Relaxed structures from a DFT study of OH adsorbed on 4H-SiC(0001), with one H on each top Si atom

They can include metastable forms and reference structures, such as a clean host or a free molecule. Learned potentials proposed many of the starting structures, and made any amorphous part.

A slab (C48H25OSi48, net moment 1 μB), relaxed in r2SCAN+rVV10 with the first 36 atoms held:
122
Lattice="10.6518 0 0 -5.3259 9.2248 0 0 0 28" pbc="T T F"
H 0 0 5
H 5.326 0 5
H 2.663 1.537 5
H 7.989 1.537 5
H 0 3.075 5
H 5.326 3.075 5
H -2.663 4.612 5
H 2.663 4.612 5
H 0 6.15 5
H 5.326 6.15 5
H -2.663 7.687 5
H 2.663 7.687 5
C 0 0 6.098
C 5.326 0 6.098
C 2.663 1.537 6.098
C 7.989 1.537 6.098
C 0 3.075 6.098
C 5.326 3.075 6.098
C -2.663 4.612 6.098
C 2.663 4.612 6.098
C 0 6.15 6.098
C 5.326 6.15 6.098
C -2.663 7.687 6.098
C 2.663 7.687 6.098
Si 3.551 0 6.729
Si 8.877 0 6.729
Si 0.888 1.537 6.729
Si 6.213 1.537 6.729
Si -1.775 3.075 6.729
Si 3.551 3.075 6.729
Si 0.888 4.612 6.729
Si 6.213 4.612 6.729
Si -1.775 6.15 6.729
Si 3.551 6.15 6.729
Si -4.438 7.687 6.729
Si 0.888 7.687 6.729
C 0.888 1.537 8.614
C 6.212 1.535 8.618
C -1.776 3.075 8.617
C 3.552 3.075 8.614
C 0.888 4.613 8.617
C 6.216 4.613 8.617
C -1.775 6.15 8.617
C 3.553 6.15 8.618
C -4.436 7.686 8.618
C 0.887 7.685 8.617
C -1.775 9.222 8.618
C 3.55 9.223 8.614
Si 2.665 1.538 9.241
Si 7.989 1.536 9.244
Si 0 3.074 9.244
Si 5.328 3.076 9.246
Si 2.664 4.612 9.244
Si 2.661 7.686 9.246
Si 5.325 9.223 9.241
Si -2.661 4.614 9.252
Si -0.003 6.149 9.252
Si 5.33 6.149 9.251
Si -2.661 7.684 9.255
Si -0.001 9.221 9.251
C 10.648 -0.001 11.12
C 2.666 1.54 11.12
C 7.988 1.537 11.123
C 0.001 3.074 11.123
C 5.328 3.079 11.128
C -2.659 4.618 11.137
C 2.664 4.613 11.123
C -0.007 6.149 11.137
C 5.331 6.15 11.136
C -2.661 7.685 11.143
C 2.658 7.688 11.128
C -0.003 9.22 11.136
Si 1.773 0.005 11.75
Si 7.099 0.002 11.767
Si 4.442 1.54 11.759
Si 9.763 1.536 11.755
Si 1.777 3.076 11.755
Si 7.113 3.08 11.772
Si -0.884 4.606 11.783
Si 4.438 4.615 11.767
Si -3.546 6.145 11.797
Si 1.765 6.143 11.772
Si -0.885 7.681 11.797
Si 4.434 7.685 11.759
C 1.756 0.034 13.628
C 9.754 1.54 13.645
C 4.441 1.556 13.645
C 1.778 3.085 13.645
C 7.112 3.089 13.64
C 1.757 6.148 13.64
C 4.421 7.695 13.645
C 7.092 0.009 13.66
C -0.876 4.591 13.659
C 4.435 4.625 13.661
C -3.559 6.173 13.694
C -0.904 7.706 13.694
Si 5.316 0.024 14.284
Si 10.634 0.015 14.263
Si 2.659 1.56 14.263
Si 7.979 1.563 14.27
Si 0.001 3.074 14.271
Si 5.337 3.1 14.275
Si 2.646 4.635 14.27
Si 5.311 6.17 14.283
Si -2.696 7.744 14.277
Si 2.636 7.69 14.275
Si -2.641 4.727 14.508
Si -0.108 6.188 14.506
O -1.516 5.697 15.655
H -0.004 0.009 15.753
H 5.319 0.062 15.773
H 2.658 1.545 15.753
H 7.992 1.559 15.761
H 0.02 3.04 15.761
H 5.315 3.065 15.763
H 7.355 4.304 15.791
H 2.643 4.621 15.761
H 5.276 6.187 15.773
H 0.582 6.54 15.792
H 2.677 7.692 15.762
H -2.778 7.887 15.758
H -1.78 6.149 16.464

A slab (C48H25OSi48, net moment 1 μB), relaxed in r2SCAN+rVV10 with the first 36 atoms held:
122
Lattice="10.6518 0 0 -5.3259 9.2248 0 0 0 28" pbc="T T F"
H 0 0 5
H 5.326 0 5
H 2.663 1.537 5
H 7.989 1.537 5
H 0 3.075 5
H 5.326 3.075 5
H -2.663 4.612 5
H 2.663 4.612 5
H 0 6.15 5
H 5.326 6.15 5
H -2.663 7.687 5
H 2.663 7.687 5
C 0 0 6.098
C 5.326 0 6.098
C 2.663 1.537 6.098
C 7.989 1.537 6.098
C 0 3.075 6.098
C 5.326 3.075 6.098
C -2.663 4.612 6.098
C 2.663 4.612 6.098
C 0 6.15 6.098
C 5.326 6.15 6.098
C -2.663 7.687 6.098
C 2.663 7.687 6.098
Si 3.551 0 6.729
Si 8.877 0 6.729
Si 0.888 1.537 6.729
Si 6.213 1.537 6.729
Si -1.775 3.075 6.729
Si 3.551 3.075 6.729
Si 0.888 4.612 6.729
Si 6.213 4.612 6.729
Si -1.775 6.15 6.729
Si 3.551 6.15 6.729
Si -4.438 7.687 6.729
Si 0.888 7.687 6.729
C 3.551 0 8.617
C 8.877 0 8.617
C 0.888 1.537 8.617
C 6.213 1.537 8.617
C -1.775 3.075 8.617
C 3.551 3.075 8.617
C 0.888 4.612 8.617
C 6.214 4.612 8.617
C -1.775 6.149 8.617
C 3.551 6.15 8.617
C -4.438 7.687 8.617
C 0.888 7.687 8.617
Si 0 0 9.246
Si 5.326 -0.001 9.246
Si 2.663 1.537 9.245
Si 7.989 1.537 9.246
Si 0 3.075 9.245
Si 5.326 3.075 9.246
Si -2.663 4.612 9.246
Si 2.664 4.613 9.245
Si 0 6.15 9.247
Si 5.326 6.15 9.247
Si -2.662 7.687 9.246
Si 2.663 7.687 9.246
C -0.001 0.001 11.129
C 2.663 1.537 11.129
C 7.988 1.537 11.13
C -0.001 3.074 11.129
C 5.326 3.076 11.129
C -2.663 4.612 11.13
C 2.665 4.613 11.129
C 0 6.149 11.13
C 5.326 6.15 11.13
C -2.661 7.687 11.129
C 2.663 7.687 11.13
C 0 9.223 11.129
Si 7.101 0 11.766
Si -0.888 1.537 11.765
Si 4.441 1.537 11.76
Si 1.774 3.077 11.758
Si 7.101 3.075 11.766
Si -0.888 4.612 11.765
Si 4.439 4.613 11.765
Si -3.55 6.15 11.765
Si 1.776 6.15 11.765
Si -0.887 7.687 11.767
Si 4.438 7.687 11.765
Si -3.551 9.223 11.76
C 7.102 0 13.656
C -0.887 1.537 13.657
C 4.446 1.537 13.658
C 1.771 3.083 13.654
C 7.101 3.075 13.657
C -0.888 4.612 13.657
C 4.438 4.612 13.658
C -3.55 6.149 13.655
C 1.776 6.15 13.657
C -0.887 7.687 13.658
C 4.439 7.687 13.657
C -3.554 9.218 13.658
Si 2.662 1.54 14.237
Si 10.649 0 14.275
Si 7.988 1.537 14.275
Si -0.003 3.076 14.275
Si 5.328 3.077 14.279
Si -2.663 4.612 14.275
Si 2.665 4.616 14.276
Si 0 6.15 14.276
Si 5.327 6.15 14.274
Si -2.661 7.682 14.281
Si 2.663 7.688 14.275
Si 0.003 9.221 14.284
H 0.002 0.001 15.766
H 5.332 -0.001 15.771
H 7.99 1.537 15.765
H 0.002 3.074 15.766
H 5.325 3.075 15.769
H -2.663 4.613 15.765
H 2.662 4.611 15.766
H 0.001 6.148 15.766
H 5.327 6.15 15.764
H -2.667 7.68 15.769
H 2.664 7.688 15.765
H 2.919 1.262 16.862
O 3.211 0.824 17.675
H 2.393 0.607 18.131

A slab (C48H25OSi48, net moment 1 μB), relaxed in r2SCAN+rVV10 with the first 36 atoms held:
122
Lattice="10.6518 0 0 -5.3259 9.2248 0 0 0 28" pbc="T T F"
H 0 0 5
H 5.326 0 5
H 2.663 1.537 5
H 7.989 1.537 5
H 0 3.075 5
H 5.326 3.075 5
H -2.663 4.612 5
H 2.663 4.612 5
H 0 6.15 5
H 5.326 6.15 5
H -2.663 7.687 5
H 2.663 7.687 5
C 0 0 6.098
C 5.326 0 6.098
C 2.663 1.537 6.098
C 7.989 1.537 6.098
C 0 3.075 6.098
C 5.326 3.075 6.098
C -2.663 4.612 6.098
C 2.663 4.612 6.098
C 0 6.15 6.098
C 5.326 6.15 6.098
C -2.663 7.687 6.098
C 2.663 7.687 6.098
Si 3.551 0 6.729
Si 8.877 0 6.729
Si 0.888 1.537 6.729
Si 6.213 1.537 6.729
Si -1.775 3.075 6.729
Si 3.551 3.075 6.729
Si 0.888 4.612 6.729
Si 6.213 4.612 6.729
Si -1.775 6.15 6.729
Si 3.551 6.15 6.729
Si -4.438 7.687 6.729
Si 0.888 7.687 6.729
C 3.551 0 8.617
C 8.877 0 8.617
C 0.888 1.537 8.617
C 6.214 1.538 8.617
C -1.775 3.075 8.617
C 3.551 3.075 8.617
C 0.888 4.612 8.617
C 6.213 4.612 8.617
C -1.775 6.15 8.617
C 3.551 6.15 8.617
C -4.438 7.687 8.617
C 0.888 7.687 8.617
Si 0 0 9.246
Si 5.327 0 9.245
Si 2.663 1.537 9.247
Si 7.989 1.538 9.246
Si 0.001 3.075 9.246
Si 5.326 3.075 9.246
Si -2.663 4.613 9.245
Si 2.663 4.612 9.246
Si 0 6.15 9.245
Si 5.326 6.15 9.247
Si -2.663 7.687 9.245
Si 2.663 7.688 9.246
C 0 0 11.13
C 5.327 0.001 11.129
C 2.664 1.537 11.13
C 7.989 1.538 11.13
C 0.002 3.074 11.129
C 5.326 3.075 11.13
C -2.664 4.613 11.129
C 2.663 4.611 11.129
C 0 6.15 11.129
C 5.325 6.15 11.13
C -2.664 7.686 11.129
C 2.663 7.688 11.129
Si 1.775 0 11.765
Si 7.102 0 11.765
Si -0.887 1.537 11.765
Si 4.439 1.538 11.766
Si 1.776 3.074 11.767
Si 7.101 3.075 11.765
Si -0.888 4.61 11.76
Si 4.438 4.612 11.766
Si -3.551 6.15 11.765
Si 1.778 6.149 11.76
Si -0.889 7.689 11.758
Si 4.438 7.687 11.766
C 1.775 0 13.657
C 7.101 0 13.658
C -0.887 1.537 13.656
C 4.439 1.538 13.657
C 1.776 3.075 13.658
C 7.101 3.075 13.657
C -0.891 4.606 13.657
C 4.439 4.612 13.656
C -3.55 6.15 13.657
C 1.783 6.149 13.657
C -0.892 7.695 13.654
C 4.439 7.687 13.658
Si 0 6.152 14.236
Si 0 0 14.275
Si 5.328 0.004 14.277
Si 2.663 1.538 14.276
Si 7.99 1.538 14.274
Si 0.002 3.07 14.281
Si 5.326 3.076 14.275
Si 2.666 4.609 14.284
Si 7.986 4.612 14.275
Si 5.325 6.149 14.275
Si -2.666 7.688 14.275
Si 2.665 7.69 14.28
H 0 0 15.765
H 2.664 1.536 15.766
H 7.99 1.538 15.764
H -0.003 3.069 15.769
H 5.327 3.075 15.765
H -2.662 4.613 15.766
H 2.668 4.612 15.771
H 5.327 6.149 15.765
H -2.661 7.687 15.766
H 2.662 7.687 15.769
H -0.001 9.223 15.767
H 0.286 5.909 16.849
O 0.586 5.515 17.682
H -0.226 5.347 18.168

A slab (C48H25OSi48, net moment 1 μB), relaxed in r2SCAN+rVV10 with the first 36 atoms held:
122
Lattice="10.6518 0 0 -5.3259 9.2248 0 0 0 28" pbc="T T F"
H 0 0 5
H 5.326 0 5
H 2.663 1.537 5
H 7.989 1.537 5
H 0 3.075 5
H 5.326 3.075 5
H -2.663 4.612 5
H 2.663 4.612 5
H 0 6.15 5
H 5.326 6.15 5
H -2.663 7.687 5
H 2.663 7.687 5
C 0 0 6.098
C 5.326 0 6.098
C 2.663 1.537 6.098
C 7.989 1.537 6.098
C 0 3.075 6.098
C 5.326 3.075 6.098
C -2.663 4.612 6.098
C 2.663 4.612 6.098
C 0 6.15 6.098
C 5.326 6.15 6.098
C -2.663 7.687 6.098
C 2.663 7.687 6.098
Si 3.551 0 6.729
Si 8.877 0 6.729
Si 0.888 1.537 6.729
Si 6.213 1.537 6.729
Si -1.775 3.075 6.729
Si 3.551 3.075 6.729
Si 0.888 4.612 6.729
Si 6.213 4.612 6.729
Si -1.775 6.15 6.729
Si 3.551 6.15 6.729
Si -4.438 7.687 6.729
Si 0.888 7.687 6.729
C 3.551 0 8.617
C 8.877 0 8.617
C 0.888 1.537 8.617
C 6.214 1.538 8.617
C -1.775 3.075 8.617
C 3.551 3.075 8.617
C 0.888 4.612 8.617
C 6.214 4.612 8.617
C -1.775 6.15 8.617
C 3.551 6.15 8.617
C -4.438 7.687 8.617
C 0.888 7.687 8.617
Si 0 0 9.246
Si 5.326 0 9.246
Si 2.664 1.538 9.246
Si 7.989 1.538 9.246
Si 0 3.075 9.247
Si 5.326 3.075 9.247
Si -2.662 4.612 9.245
Si 2.663 4.612 9.246
Si 0 6.149 9.246
Si 5.326 6.15 9.245
Si -2.663 7.687 9.245
Si 2.663 7.687 9.247
C -0.001 -0.001 11.129
C 5.326 0.002 11.129
C 2.665 1.538 11.129
C 7.989 1.538 11.129
C 0.001 3.074 11.13
C 5.326 3.075 11.131
C -2.661 4.612 11.129
C 2.663 4.612 11.13
C 0 6.149 11.129
C 5.325 6.151 11.129
C -2.663 7.688 11.13
C 2.663 7.687 11.13
Si 1.775 0.002 11.761
Si 7.102 0 11.765
Si -0.887 1.537 11.766
Si 4.439 1.538 11.767
Si 1.776 3.075 11.766
Si 7.102 3.075 11.765
Si -0.887 4.612 11.765
Si 4.438 4.612 11.766
Si 1.776 6.15 11.765
Si 7.1 6.148 11.758
Si -0.885 7.688 11.76
Si 4.438 7.687 11.765
C 1.772 0.007 13.658
C 7.102 0 13.655
C -0.887 1.538 13.657
C 4.439 1.538 13.658
C 1.776 3.075 13.656
C 7.102 3.074 13.657
C -0.887 4.613 13.657
C 4.438 4.612 13.657
C 1.775 6.15 13.657
C 7.097 6.142 13.654
C -0.88 7.688 13.658
C 4.439 7.687 13.658
Si -2.664 7.685 14.237
Si 5.33 0.004 14.281
Si 10.649 0 14.279
Si 2.665 1.542 14.284
Si 7.989 1.537 14.275
Si 0.001 3.074 14.275
Si 5.326 3.075 14.276
Si -2.662 4.609 14.275
Si 2.663 4.612 14.275
Si 0.002 6.148 14.275
Si 5.322 6.149 14.277
Si 2.663 7.688 14.274
H 0.001 -0.001 15.768
H 5.337 0.001 15.768
H 2.661 1.542 15.771
H 7.989 1.536 15.765
H 0 3.076 15.765
H 5.327 3.076 15.766
H -2.663 4.615 15.766
H 2.662 4.613 15.765
H 5.328 6.149 15.766
H -0.001 6.151 15.766
H 2.662 7.688 15.764
H -2.519 8.02 16.87
O -2.246 8.479 17.677
H -1.576 7.904 18.058

A slab (C48H25OSi48, net moment 1 μB), relaxed in r2SCAN+rVV10 with the first 36 atoms held:
122
Lattice="10.6518 0 0 -5.3259 9.2248 0 0 0 28" pbc="T T F"
H 0 0 5
H 5.326 0 5
H 2.663 1.537 5
H 7.989 1.537 5
H 0 3.075 5
H 5.326 3.075 5
H -2.663 4.612 5
H 2.663 4.612 5
H 0 6.15 5
H 5.326 6.15 5
H -2.663 7.687 5
H 2.663 7.687 5
C 0 0 6.098
C 5.326 0 6.098
C 2.663 1.537 6.098
C 7.989 1.537 6.098
C 0 3.075 6.098
C 5.326 3.075 6.098
C -2.663 4.612 6.098
C 2.663 4.612 6.098
C 0 6.15 6.098
C 5.326 6.15 6.098
C -2.663 7.687 6.098
C 2.663 7.687 6.098
Si 3.551 0 6.729
Si 8.877 0 6.729
Si 0.888 1.537 6.729
Si 6.213 1.537 6.729
Si -1.775 3.075 6.729
Si 3.551 3.075 6.729
Si 0.888 4.612 6.729
Si 6.213 4.612 6.729
Si -1.775 6.15 6.729
Si 3.551 6.15 6.729
Si -4.438 7.687 6.729
Si 0.888 7.687 6.729
C 3.551 0 8.617
C 8.877 0 8.617
C 0.888 1.537 8.617
C 6.213 1.537 8.617
C -1.775 3.075 8.617
C 3.551 3.075 8.617
C 0.888 4.612 8.617
C 6.213 4.612 8.617
C -1.775 6.15 8.617
C 3.551 6.15 8.617
C -4.438 7.687 8.617
C 0.888 7.688 8.617
Si 0.001 0 9.245
Si 5.326 0 9.246
Si 2.663 1.537 9.246
Si 7.989 1.538 9.245
Si 0 3.075 9.245
Si 5.326 3.075 9.247
Si -2.663 4.612 9.245
Si 2.663 4.613 9.246
Si 5.326 6.15 9.246
Si 0.001 6.15 9.245
Si -2.663 7.687 9.247
Si 2.663 7.688 9.247
C 0.002 -0.001 11.129
C 5.326 0 11.13
C 2.663 1.536 11.129
C 7.988 1.538 11.129
C 0.001 3.075 11.129
C 5.325 3.075 11.13
C 2.663 4.614 11.129
C 7.988 4.612 11.129
C 5.326 6.15 11.13
C 0.002 6.15 11.129
C -2.662 7.687 11.13
C 2.664 7.688 11.13
Si 1.776 0 11.766
Si 7.101 0 11.765
Si 4.438 1.537 11.766
Si 9.763 1.535 11.759
Si 1.778 3.075 11.761
Si 7.101 3.075 11.765
Si -0.889 4.614 11.758
Si 4.438 4.613 11.766
Si -3.551 6.15 11.765
Si 1.776 6.15 11.765
Si -0.887 7.688 11.765
Si 4.439 7.687 11.766
C 1.776 0 13.658
C 7.101 0 13.657
C 4.439 1.537 13.657
C 9.76 1.53 13.655
C 1.783 3.075 13.658
C 7.102 3.075 13.657
C -0.892 4.62 13.655
C 4.439 4.613 13.656
C -3.551 6.15 13.657
C 1.776 6.15 13.657
C -0.887 7.688 13.657
C 4.439 7.687 13.657
Si -0.001 3.075 14.235
Si 5.326 0.001 14.275
Si 2.666 1.535 14.284
Si 7.986 1.537 14.277
Si 5.325 3.075 14.276
Si 2.666 4.616 14.282
Si 7.985 4.613 14.275
Si 5.326 6.149 14.275
Si 0.002 6.153 14.275
Si -2.663 7.687 14.275
Si 2.663 7.688 14.275
Si -5.324 9.222 14.279
H 0 0.002 15.768
H 5.327 0 15.765
H 2.664 1.537 15.771
H 7.99 1.538 15.767
H 5.327 3.075 15.765
H -2.661 4.613 15.766
H 2.667 4.616 15.77
H 0 6.148 15.766
H 5.327 6.149 15.765
H -2.662 7.686 15.765
H 2.662 7.687 15.765
H 0.388 3.028 16.848
O 0.875 3.014 17.685
H 0.44 3.682 18.222
